Relaxed structures from a DFT study of interstitial H in amorphous In-Ga-Zn oxide (In:Ga:Zn = 3:1:1)

They can include metastable forms and reference structures, such as a clean host or a free molecule. Learned potentials proposed many of the starting structures, and made any amorphous part.

A periodic cell (Ga14HIn42O98Zn14, charge +1), relaxed in r2SCAN:
169
Lattice="13.0419 0 0 0 13.0419 0 0 0 13.0419" pbc="T T T"
O 3.075 4.212 0.095
In 7.952 12.533 0.133
O 1.651 6.922 0.26
O 9.99 12.175 0.365
In 6.898 9.601 0.462
O 11.387 1.458 0.802
In 5.056 4.459 0.822
O 9.088 9.468 0.769
O 7.539 4.453 0.934
O 4.999 6.554 0.88
O 11.31 4.577 1.016
In 12.876 6.107 1
In 3.322 8.12 0.961
O 6.258 11.565 1.033
O 5.692 2.467 1.095
O 1.392 2.299 1.211
Ga 9.459 4.853 1.349
In 1.456 11.04 1.321
In 12.5 2.953 1.728
O 3.926 0.541 1.797
O 8.124 0.982 1.753
Ga 7.469 2.779 1.938
In 6.925 6.792 1.93
Zn 2.33 3.968 1.98
O 9.121 6.549 2.082
O 3.313 10.175 2.11
In 10.049 10.744 2.052
O 6.657 8.795 2.442
In 4.743 11.719 2.432
Zn 2.136 1.073 2.502
O 9.303 3.348 2.496
O 0.612 4.643 2.476
In 10.11 1.213 2.551
O 12.869 10.349 2.553
O 4.044 4.194 2.731
O 12.678 7.139 2.839
O 1.446 12.445 2.83
O 3.13 7.393 2.88
In 4.748 2.046 3.206
O 10.897 12.371 3.196
O 8.337 11.379 3.344
O 10.375 9.277 3.548
Zn 7.474 0.176 3.578
O 11.668 2.333 3.575
O 6.66 2.719 3.628
O 6.248 5.837 3.644
Zn 9.703 7.505 3.578
O 5.595 0.106 3.795
Ga 0.079 5.716 3.907
In 12.391 8.92 3.889
In 3.576 9.136 3.923
In 12.835 12.057 3.899
In 4.138 5.907 4.031
O 2.882 1.91 4.067
In 7.161 9.83 4.194
O 5.116 10.531 4.255
Zn 10.356 3.742 4.375
O 9.051 0.832 4.577
O 11.556 5.258 4.731
In 6.662 4.263 5.023
O 1.55 5.779 5.061
In 9.791 11.886 5.114
O 2.008 9.703 5.202
Zn 12.376 1.959 5.391
O 8.694 3.974 5.378
O 3.785 7.544 5.411
Zn 4.991 12.138 5.417
O 9.543 7.33 5.493
O 0.377 0.253 5.605
O 4.664 4.521 5.577
O 12.79 7.944 5.638
O 11.781 11.204 5.618
O 6.761 8.418 5.689
O 8.477 10.484 5.936
In 2.307 1.324 6.006
O 0.902 2.887 5.953
O 3.199 12.482 6.031
In 1.788 7.734 6.077
Zn 8.688 5.743 6.203
O 10.897 2.649 6.371
Ga 1.171 4.583 6.42
In 11.366 6.656 6.384
In 8.947 1.85 6.463
Zn 5.071 8.482 6.484
Zn 8.491 8.657 6.58
Ga 2.637 10.841 6.559
O 6.349 12.8 6.552
Ga 12.844 12.05 6.907
O 4.065 2.088 6.99
O 6.953 2.463 6.989
O 7.008 5.521 7.096
Ga 4.152 3.951 7.221
O 4.23 10.172 7.216
O 9.343 12.874 7.211
Zn 7.71 11.667 7.282
Ga 5.636 1.201 7.371
O 12.769 5.257 7.408
O 10.037 5.503 7.594
O 1.108 10.925 7.583
O 2.46 4.48 7.706
O 1.712 7.428 8.095
In 11.17 3.774 8.153
O 4.674 7.688 8.279
O 8.361 8.069 8.406
O 12.18 12.93 8.354
O 1.675 1.305 8.512
In 7.343 3.929 8.481
O 11.43 7.827 8.484
O 9.264 2.814 8.635
O 5.196 4.215 8.714
In 6.567 6.904 8.658
Zn 1.524 3.248 8.932
O 6.924 10.888 8.884
O 5.207 0.611 9.1
In 13.008 6.537 9.057
In 4.993 9.805 9.147
In 10.273 12.575 9.143
O 12.638 2.871 9.332
O 9.987 10.54 9.311
In 9.712 6.621 9.38
Ga 3.049 7.548 9.383
Zn 1.356 10.299 9.407
In 3.199 0.537 9.649
Ga 12.928 1.06 9.642
Ga 11.183 9.232 9.714
O 7.872 5.625 9.856
O 11.36 5.359 9.967
O 3.026 9.337 9.959
O 8.59 0.307 10.121
In 8.179 9.572 10.101
O 2.084 11.913 10.244
In 6.637 12.552 10.232
Ga 8.764 2.104 10.317
O 6.334 8.396 10.254
O 7.067 2.947 10.397
O 12.826 9.617 10.392
O 2.555 3.861 10.481
In 4.746 3.501 10.59
O 1.144 7.007 10.613
O 11.432 0.393 10.804
O 3.814 6.594 10.772
O 9.855 8.287 10.797
O 4.964 11.205 10.844
O 0.986 1.149 11.214
O 3.82 1.716 11.408
H 5.673 10.814 11.411
O 9.558 3.119 11.608
In 2.211 5.595 11.742
O 7.509 10.819 11.716
In 11.269 4.358 11.802
In 7.83 4.539 11.762
O 5.724 4.884 11.834
In 5.531 7.185 11.869
Zn 3.412 10.361 11.855
Ga 1.397 12.502 11.857
O 6.579 0.543 12.037
In 0.42 8.419 12.021
In 1.824 2.74 12.203
O 0.298 4.391 12.346
O 9.541 5.613 12.501
Ga 11.471 0.024 12.652
O 4.764 9.047 12.738
O 7.393 7.531 12.903
O 11.811 7.527 12.908
In 9.654 7.707 12.907
O 1.87 9.566 12.898
O 13.027 12.014 12.911
O 2.9 12.125 12.865
In 4.788 0.726 13.004

A periodic cell (Ga14HIn42O98Zn14, charge +1), relaxed in HSE06:
169
Lattice="13.0419 0 0 0 13.0419 0 0 0 13.0419" pbc="T T T"
O 3.099 4.234 0.04
In 7.926 12.54 0.12
O 1.638 6.917 0.281
O 9.944 12.182 0.377
In 6.924 9.577 0.463
O 9.098 9.454 0.736
O 11.376 1.435 0.796
In 5.056 4.473 0.819
O 7.564 4.406 0.904
O 5.02 6.552 0.888
O 11.316 4.539 0.997
In 12.856 6.09 0.995
In 3.294 8.136 0.957
O 5.666 2.484 1.103
O 6.344 11.509 1.081
O 1.419 2.362 1.168
Ga 9.467 4.831 1.339
In 1.469 11.123 1.318
In 12.512 2.905 1.72
O 3.938 0.514 1.785
O 8.128 0.98 1.76
Ga 7.485 2.773 1.938
Zn 2.328 4.016 1.921
In 6.941 6.798 1.925
O 9.116 6.515 2.086
In 9.912 10.75 2.071
O 3.293 10.3 2.16
In 4.818 11.72 2.423
O 0.936 12.776 2.432
Zn 2.157 1.087 2.487
In 10.127 1.173 2.538
O 9.31 3.336 2.5
O 0.595 4.628 2.461
O 6.747 8.786 2.457
O 4.025 4.223 2.722
O 12.633 7.09 2.842
O 0.218 10.307 2.832
O 3.175 7.451 2.87
In 4.755 2.047 3.192
O 10.865 12.304 3.19
O 8.306 11.358 3.398
O 10.446 9.257 3.459
Zn 7.491 0.182 3.595
O 11.661 2.307 3.557
O 6.65 2.733 3.611
O 6.26 5.839 3.624
Zn 9.73 7.498 3.561
O 5.608 0.113 3.782
Ga 0.067 5.675 3.9
In 12.416 8.867 3.889
In 3.521 9.188 3.929
In 12.823 12.064 3.909
In 4.169 5.934 4.012
O 2.919 1.845 4.06
In 7.135 9.809 4.232
O 5.117 10.518 4.255
Zn 10.336 3.718 4.36
O 9.07 0.821 4.596
O 11.563 5.217 4.749
In 6.675 4.277 4.992
O 1.528 5.771 5.058
In 9.789 11.889 5.144
O 2.041 9.669 5.296
Zn 12.385 1.965 5.374
O 8.678 3.974 5.382
O 3.78 7.539 5.389
Zn 4.981 12.147 5.399
O 9.563 7.318 5.481
O 0.396 0.243 5.594
O 4.7 4.54 5.565
O 11.76 11.256 5.649
O 12.799 7.922 5.653
O 6.76 8.424 5.731
O 0.925 2.877 5.917
O 8.494 10.476 5.949
In 2.321 1.312 6.005
O 3.174 12.455 5.979
In 1.798 7.699 6.093
Zn 8.698 5.733 6.223
O 10.898 2.638 6.371
Ga 1.17 4.569 6.41
In 11.383 6.631 6.372
In 8.958 1.839 6.486
Zn 5.044 8.478 6.49
O 6.335 12.782 6.55
Zn 8.513 8.646 6.582
Ga 2.651 10.839 6.611
O 4.096 2.07 6.937
Ga 12.849 12.071 6.921
O 6.982 2.426 7.037
O 7.024 5.518 7.132
Ga 4.17 3.927 7.188
O 9.329 12.875 7.237
O 4.242 10.178 7.262
Zn 7.696 11.655 7.284
Ga 5.647 1.183 7.384
O 12.787 5.25 7.42
O 10.066 5.514 7.594
O 1.112 10.957 7.608
O 2.478 4.442 7.667
In 11.17 3.774 8.141
O 1.738 7.383 8.105
O 4.704 7.685 8.298
O 8.38 8.075 8.42
O 12.166 12.939 8.368
O 1.702 1.302 8.5
In 7.331 3.92 8.497
O 11.441 7.829 8.504
O 9.278 2.827 8.633
O 5.184 4.16 8.705
In 6.602 6.919 8.665
Zn 1.528 3.235 8.905
O 6.929 10.887 8.907
O 5.188 0.568 9.093
In 13.009 6.542 9.063
In 5.006 9.798 9.173
In 10.256 12.571 9.157
O 12.637 2.87 9.299
In 9.725 6.622 9.378
Ga 3.074 7.55 9.382
Zn 1.353 10.304 9.426
O 9.993 10.544 9.352
In 3.195 0.541 9.658
Ga 12.891 1.073 9.651
Ga 11.185 9.229 9.733
O 7.89 5.629 9.856
O 11.363 5.366 9.968
O 3.033 9.331 9.962
O 8.571 0.319 10.129
In 8.184 9.576 10.115
O 2.096 11.923 10.247
In 6.625 12.551 10.237
Ga 8.781 2.115 10.309
O 6.344 8.388 10.269
O 7.094 2.96 10.407
O 12.825 9.612 10.411
O 2.513 3.899 10.466
In 4.673 3.595 10.596
O 1.113 7.028 10.631
O 11.394 0.412 10.803
O 3.808 6.591 10.783
O 9.852 8.281 10.8
O 4.974 11.18 10.861
O 0.966 1.16 11.203
O 3.803 1.766 11.382
H 5.692 10.806 11.42
O 9.58 3.13 11.594
In 7.84 4.534 11.749
In 2.18 5.625 11.741
O 7.501 10.811 11.719
In 11.263 4.372 11.795
O 5.735 4.895 11.832
Ga 1.349 12.501 11.832
In 5.523 7.191 11.885
Zn 3.404 10.379 11.874
In 0.416 8.437 12.044
O 6.518 0.504 12.054
In 1.79 2.773 12.171
O 0.289 4.42 12.319
O 9.544 5.616 12.504
Ga 11.444 13.038 12.649
O 4.748 9.039 12.769
O 12.961 11.933 12.807
O 7.389 7.528 12.906
O 11.817 7.539 12.931
In 9.665 7.697 12.895
O 1.863 9.567 12.948
O 2.844 12.146 12.852
In 4.745 0.82 12.994

A periodic cell (Ga14HIn42O98Zn14, charge +1), relaxed in r2SCAN:
169
Lattice="13.0419 0 0 0 13.0419 0 0 0 13.0419" pbc="T T T"
In 4.973 0.849 0.061
In 7.969 12.531 0.115
O 3.038 4.229 0.175
O 1.683 6.945 0.21
In 6.948 9.596 0.4
O 9.984 12.171 0.411
O 9.108 9.447 0.728
O 5.88 11.63 0.746
O 11.364 1.436 0.83
In 5.034 4.475 0.796
O 5.013 6.577 0.806
O 7.536 4.481 0.948
In 3.379 8.086 0.917
O 11.318 4.55 1.023
In 12.945 6.035 0.988
O 5.723 2.515 1.154
O 1.383 2.284 1.256
Ga 9.472 4.841 1.34
In 1.412 11.024 1.349
In 12.491 2.925 1.745
O 3.908 0.585 1.785
O 8.088 0.97 1.757
In 6.943 6.784 1.89
Ga 7.483 2.803 1.978
O 3.267 10.12 2.042
Zn 2.339 3.911 2.077
O 9.138 6.549 2.061
In 10.027 10.722 2.059
O 6.639 8.811 2.358
Zn 2.107 1.03 2.505
O 9.302 3.329 2.484
O 0.611 4.606 2.513
In 4.646 11.753 2.454
In 10.091 1.181 2.559
O 12.836 10.339 2.552
O 4.081 4.209 2.741
O 12.794 7.141 2.8
O 3.172 7.371 2.841
O 1.518 12.373 2.919
O 8.208 11.364 3.146
O 10.871 12.337 3.247
In 4.734 2.071 3.259
O 10.351 9.241 3.531
Zn 7.451 0.167 3.577
O 11.654 2.303 3.591
O 6.284 5.853 3.625
Zn 9.683 7.458 3.6
O 6.665 2.706 3.664
O 5.569 0.103 3.806
Ga 0.09 5.724 3.913
In 12.368 8.879 3.862
In 3.538 9.124 3.892
In 12.837 12.028 3.921
O 2.836 1.955 4.037
In 4.179 5.929 4.031
In 7.125 9.841 4.13
O 5.067 10.54 4.209
Zn 10.382 3.735 4.383
O 9.021 0.806 4.582
O 11.517 5.312 4.669
In 6.676 4.272 5.037
O 1.553 5.747 5.077
O 1.982 9.689 5.178
In 9.823 11.917 5.178
O 8.714 3.995 5.348
Zn 12.387 1.933 5.405
O 3.786 7.569 5.394
O 9.532 7.35 5.511
Zn 5 12.12 5.454
O 0.38 0.234 5.607
O 4.684 4.576 5.582
O 12.78 7.905 5.609
O 6.734 8.456 5.641
O 11.786 11.18 5.642
O 8.427 10.54 5.865
In 2.331 1.307 5.985
O 0.91 2.845 6.004
O 3.171 12.457 5.957
In 1.781 7.717 6.058
Zn 8.7 5.744 6.202
O 10.904 2.654 6.354
Ga 1.192 4.55 6.442
In 11.353 6.634 6.385
In 8.96 1.862 6.466
Zn 5.057 8.534 6.489
Zn 8.454 8.697 6.547
Ga 2.626 10.826 6.538
O 6.292 12.81 6.643
O 4.109 2.114 6.84
O 6.982 2.512 6.943
Ga 12.857 12.033 6.92
O 7.018 5.548 7.089
Ga 4.165 3.955 7.208
O 4.237 10.217 7.208
O 9.358 12.869 7.209
Zn 7.699 11.688 7.3
Ga 5.651 1.282 7.397
O 12.751 5.209 7.372
O 10.037 5.456 7.597
O 1.105 10.886 7.565
O 2.474 4.445 7.73
O 1.705 7.343 8.056
In 11.216 3.716 8.181
O 4.669 7.704 8.255
O 12.202 12.948 8.341
O 8.357 8.089 8.377
In 7.374 3.958 8.469
O 11.42 7.78 8.457
O 9.28 2.8 8.629
In 6.556 6.946 8.633
O 1.853 1.23 8.666
O 5.222 4.178 8.691
O 6.897 10.907 8.902
Zn 1.626 3.164 8.978
In 13.004 6.476 9.017
O 5.29 0.966 9.197
In 4.897 9.902 9.222
In 10.31 12.571 9.16
O 12.722 2.777 9.299
Ga 3.046 7.551 9.335
O 9.978 10.527 9.267
In 9.702 6.593 9.36
Zn 1.318 10.293 9.421
Ga 0.052 0.953 9.668
Ga 11.149 9.2 9.671
In 3.339 0.261 9.799
O 7.843 5.659 9.862
O 2.948 9.322 9.877
O 11.359 5.309 9.955
O 8.585 0.284 10.08
In 8.16 9.594 10.078
O 6.304 8.456 10.241
O 1.654 12.028 10.2
Ga 8.778 2.074 10.31
In 6.59 12.56 10.259
O 7.113 2.964 10.381
O 12.787 9.53 10.375
In 4.845 3.276 10.514
O 2.657 3.801 10.522
O 4.644 11.647 10.519
O 1.149 6.9 10.57
O 11.466 0.292 10.823
O 3.819 6.651 10.766
O 9.835 8.267 10.773
O 0.862 1.183 11.414
O 3.829 1.624 11.529
O 9.574 3.091 11.602
In 2.282 5.555 11.717
O 7.527 10.859 11.732
In 11.29 4.328 11.808
In 7.822 4.526 11.761
O 5.694 4.798 11.805
In 5.564 7.164 11.805
In 0.342 8.263 11.931
Ga 1.31 12.5 11.918
O 6.705 0.649 12.028
H 2.215 9.962 12.075
In 1.893 2.714 12.25
Zn 4.365 10.94 12.341
O 0.321 4.415 12.364
O 9.546 5.578 12.491
Ga 11.463 0.013 12.671
O 4.828 9.095 12.737
O 1.751 9.524 12.806
O 11.799 7.433 12.924
O 7.408 7.509 12.856
In 9.661 7.669 12.884
O 2.801 12.007 12.905
O 12.988 11.985 13.027

A periodic cell (Ga14HIn42O98Zn14, charge +1), relaxed in HSE06:
169
Lattice="13.0419 0 0 0 13.0419 0 0 0 13.0419" pbc="T T T"
In 4.991 0.914 0.024
O 3.034 4.231 0.148
O 1.69 6.934 0.214
In 7.946 12.498 0.156
In 6.962 9.576 0.402
O 9.956 12.155 0.449
O 9.118 9.425 0.722
O 5.903 11.576 0.732
In 5.012 4.493 0.788
O 5.019 6.577 0.802
O 11.355 1.397 0.876
O 7.566 4.447 0.918
In 3.369 8.087 0.926
O 11.315 4.527 1.002
In 12.944 6.016 0.97
O 5.717 2.544 1.148
O 1.358 2.31 1.223
Ga 9.474 4.834 1.331
In 1.391 11.029 1.396
O 3.938 0.56 1.72
O 8.094 0.981 1.766
In 12.468 2.905 1.754
In 6.943 6.78 1.874
Ga 7.502 2.808 1.973
Zn 2.33 3.911 2.061
O 9.114 6.521 2.071
O 3.258 10.152 2.072
In 9.954 10.713 2.091
Zn 2.135 1.027 2.409
O 6.669 8.788 2.352
In 4.681 11.741 2.417
O 9.313 3.334 2.497
O 0.592 4.587 2.5
In 10.086 1.153 2.586
O 4.072 4.237 2.724
O 12.901 10.323 2.658
O 12.789 7.101 2.785
O 3.207 7.396 2.843
O 1.404 12.453 2.879
O 8.104 11.347 3.025
In 4.758 2.069 3.202
O 10.83 12.296 3.3
O 10.349 9.209 3.503
Zn 7.459 0.148 3.578
O 11.638 2.289 3.598
O 6.658 2.724 3.642
O 6.294 5.852 3.61
Zn 9.648 7.44 3.605
O 5.564 0.107 3.758
In 12.343 8.818 3.834
O 2.865 1.961 3.943
Ga 0.084 5.693 3.903
In 3.53 9.141 3.901
In 4.206 5.94 4.02
In 12.81 12.018 3.963
In 7.114 9.846 4.108
O 5.073 10.539 4.183
Zn 10.356 3.734 4.368
O 9.013 0.792 4.612
O 11.52 5.293 4.675
In 6.681 4.277 5.011
O 1.53 5.747 5.078
O 2.017 9.669 5.227
In 9.866 11.968 5.283
Zn 12.386 1.957 5.419
O 8.696 3.992 5.363
O 3.786 7.563 5.38
Zn 4.996 12.13 5.412
O 9.54 7.335 5.518
O 0.388 0.25 5.62
O 4.707 4.576 5.571
O 12.781 7.899 5.598
O 6.751 8.495 5.634
O 11.796 11.232 5.715
O 8.445 10.572 5.823
In 2.353 1.304 5.855
O 0.948 2.849 5.936
O 3.164 12.449 5.906
In 1.783 7.701 6.054
Zn 8.704 5.733 6.234
O 10.896 2.645 6.385
Ga 1.189 4.542 6.437
In 11.368 6.622 6.373
In 8.952 1.873 6.491
Zn 5.059 8.534 6.472
Zn 8.476 8.717 6.524
Ga 2.652 10.833 6.556
O 6.298 12.812 6.59
O 4.1 2.079 6.798
O 6.981 2.491 6.97
Ga 12.897 12.078 6.967
O 7.021 5.548 7.118
Ga 4.163 3.916 7.173
O 4.267 10.231 7.213
O 9.356 12.887 7.249
Zn 7.683 11.694 7.284
Ga 5.644 1.257 7.384
O 12.76 5.203 7.381
O 10.067 5.473 7.598
O 1.145 10.93 7.592
O 2.481 4.407 7.704
O 1.735 7.298 8.046
In 11.204 3.724 8.194
O 4.717 7.696 8.237
O 8.378 8.11 8.37
O 12.204 12.956 8.39
In 7.339 3.952 8.478
O 11.439 7.787 8.466
O 9.261 2.833 8.632
In 6.599 6.972 8.634
O 5.197 4.114 8.674
O 1.839 1.228 8.764
O 6.915 10.914 8.907
Zn 1.627 3.158 8.972
In 13.011 6.481 9.013
O 5.287 0.879 9.16
In 4.918 9.918 9.219
In 10.313 12.573 9.202
O 12.707 2.79 9.303
Ga 3.098 7.546 9.29
O 9.993 10.535 9.296
In 9.713 6.604 9.35
Zn 1.342 10.296 9.445
Ga 0.047 0.979 9.702
Ga 11.161 9.202 9.677
In 3.35 0.257 9.823
O 2.981 9.308 9.818
O 7.857 5.668 9.854
O 11.356 5.324 9.951
O 8.58 0.31 10.071
In 8.171 9.603 10.083
O 6.312 8.465 10.238
O 1.702 12.011 10.246
Ga 8.762 2.097 10.308
In 6.603 12.554 10.266
O 7.096 2.983 10.395
O 12.794 9.533 10.387
In 4.801 3.356 10.533
O 2.633 3.831 10.527
O 4.668 11.637 10.537
O 1.114 6.903 10.584
O 3.821 6.648 10.748
O 9.839 8.266 10.764
O 11.452 0.286 10.862
O 0.847 1.178 11.453
O 3.844 1.661 11.505
O 9.575 3.121 11.581
In 2.274 5.582 11.709
O 7.548 10.841 11.739
In 11.278 4.354 11.795
In 7.826 4.544 11.752
O 5.697 4.821 11.81
In 5.549 7.188 11.804
In 0.337 8.267 11.937
Ga 1.287 12.491 11.939
O 6.717 0.616 12.045
In 1.849 2.748 12.23
H 2.154 10.06 12.241
O 0.303 4.435 12.343
Zn 4.369 10.934 12.346
O 9.547 5.595 12.489
Ga 11.443 13.026 12.704
O 7.398 7.505 12.845
O 4.806 9.075 12.752
O 11.806 7.431 12.929
In 9.671 7.672 12.868
O 1.705 9.503 12.889
O 2.759 11.942 12.917
O 12.968 11.959 13.038

A periodic cell (Ga14HIn42O98Zn14, charge +1), relaxed in r2SCAN:
169
Lattice="13.0419 0 0 0 13.0419 0 0 0 13.0419" pbc="T T T"
In 4.878 0.724 0.051
O 3.037 4.202 0.121
In 7.962 12.582 0.133
O 1.586 6.767 0.174
In 6.853 9.68 0.409
O 9.968 12.191 0.383
In 5.041 4.417 0.742
O 11.361 1.469 0.79
O 4.988 6.523 0.804
In 3.244 7.846 0.81
O 9.043 9.486 0.77
O 7.518 4.469 0.92
O 11.29 4.564 1
In 12.828 6.07 0.988
O 6.192 11.683 1.009
O 5.698 2.465 1.145
H 4.018 10.027 1.237
O 1.41 2.253 1.255
Ga 9.44 4.868 1.327
In 1.385 11.019 1.259
In 12.515 2.943 1.687
O 8.115 1.008 1.788
O 3.946 0.557 1.854
In 6.9 6.849 1.907
Ga 7.468 2.816 1.96
Zn 2.318 3.939 1.991
O 3.508 10.335 2.031
In 10.047 10.756 2.045
O 9.107 6.578 2.058
O 6.564 8.868 2.414
Zn 2.131 1.012 2.545
O 9.297 3.376 2.491
O 0.601 4.634 2.475
O 12.806 10.356 2.512
In 10.117 1.242 2.552
In 4.897 11.899 2.605
O 4.045 4.227 2.709
O 12.772 7.165 2.806
O 3.184 7.454 2.817
O 1.518 12.335 2.846
O 10.894 12.39 3.196
In 4.727 2.137 3.288
O 8.317 11.421 3.34
O 10.345 9.262 3.523
Zn 7.504 0.262 3.628
O 11.687 2.356 3.557
O 6.659 2.786 3.645
O 6.25 5.897 3.621
Zn 9.682 7.48 3.596
Ga 0.101 5.736 3.894
In 12.368 8.919 3.86
In 3.716 9.133 3.874
In 12.842 12.058 3.873
O 5.641 0.234 3.996
In 4.142 5.916 4.01
O 2.842 1.931 4.077
In 7.193 9.846 4.189
O 5.148 10.6 4.3
Zn 10.385 3.77 4.374
O 9.087 0.874 4.597
O 11.541 5.336 4.678
In 6.691 4.333 5.03
O 1.575 5.779 5.051
O 2.07 9.697 5.069
In 9.8 11.913 5.124
Zn 12.406 1.968 5.372
O 8.721 4.045 5.356
O 3.815 7.556 5.371
O 9.547 7.382 5.513
O 0.38 0.249 5.583
O 4.687 4.578 5.565
O 12.806 7.959 5.612
O 11.783 11.186 5.579
Zn 5.023 12.147 5.584
O 6.758 8.442 5.673
O 8.458 10.53 5.949
O 0.915 2.879 6.021
In 1.81 7.761 6.034
O 3.172 12.473 5.987
In 2.328 1.325 6.051
Zn 8.709 5.785 6.219
O 10.928 2.707 6.329
Ga 1.204 4.591 6.43
In 11.373 6.678 6.375
In 8.996 1.89 6.484
Zn 5.075 8.478 6.504
Ga 2.617 10.821 6.476
Zn 8.473 8.698 6.603
O 6.262 12.801 6.827
O 4.124 2.145 6.87
Ga 12.843 12.025 6.875
O 7.006 2.526 6.953
O 7.019 5.583 7.095
Ga 4.181 3.991 7.212
O 4.21 10.174 7.165
O 9.379 12.892 7.197
Zn 7.747 11.713 7.346
O 12.785 5.286 7.374
Ga 5.665 1.336 7.465
O 1.085 10.838 7.494
O 10.059 5.5 7.598
O 2.488 4.501 7.719
O 1.716 7.5 8.068
In 11.237 3.766 8.157
O 4.648 7.726 8.305
O 12.198 12.912 8.321
O 8.344 8.091 8.421
In 7.392 3.981 8.461
O 11.405 7.832 8.473
O 1.857 1.226 8.579
O 9.31 2.821 8.62
O 5.238 4.211 8.697
In 6.546 6.944 8.676
Zn 1.635 3.165 8.925
O 6.907 10.889 8.913
In 13.009 6.568 9.016
In 4.94 9.914 9.142
O 12.735 2.786 9.231
In 10.287 12.581 9.15
O 5.266 1.069 9.274
O 9.972 10.541 9.308
In 9.714 6.615 9.379
Ga 3.018 7.598 9.412
Zn 1.285 10.286 9.366
Ga 0.032 0.965 9.603
Ga 11.148 9.225 9.724
In 3.311 0.253 9.766
O 7.861 5.662 9.864
O 11.382 5.339 9.952
O 2.977 9.392 9.994
O 8.533 0.283 10.052
In 8.152 9.6 10.122
O 1.606 12.027 10.127
Ga 8.785 2.065 10.285
O 6.284 8.454 10.28
In 6.536 12.512 10.307
O 7.132 2.965 10.359
O 12.806 9.537 10.391
O 4.556 11.621 10.414
In 4.881 3.185 10.482
O 2.668 3.75 10.477
O 1.169 6.969 10.565
O 11.416 0.352 10.786
O 9.823 8.287 10.803
O 3.764 6.706 10.864
O 0.832 1.178 11.341
O 3.782 1.586 11.537
O 9.562 3.093 11.589
In 2.202 5.471 11.639
In 7.819 4.521 11.748
O 7.491 10.886 11.722
In 11.274 4.312 11.783
O 5.689 4.784 11.764
In 5.555 7.163 11.834
Zn 3.487 10.408 11.803
Ga 1.239 12.489 11.848
O 6.629 0.633 12.041
In 0.425 8.362 12.007
In 1.902 2.655 12.227
O 0.29 4.308 12.327
O 9.524 5.614 12.485
Ga 11.427 0.041 12.632
O 4.693 9.135 12.843
O 2.754 12.02 12.8
O 11.792 7.521 12.907
O 7.357 7.575 12.902
In 9.636 7.718 12.913
O 1.881 9.427 13.006
O 12.922 11.965 12.953
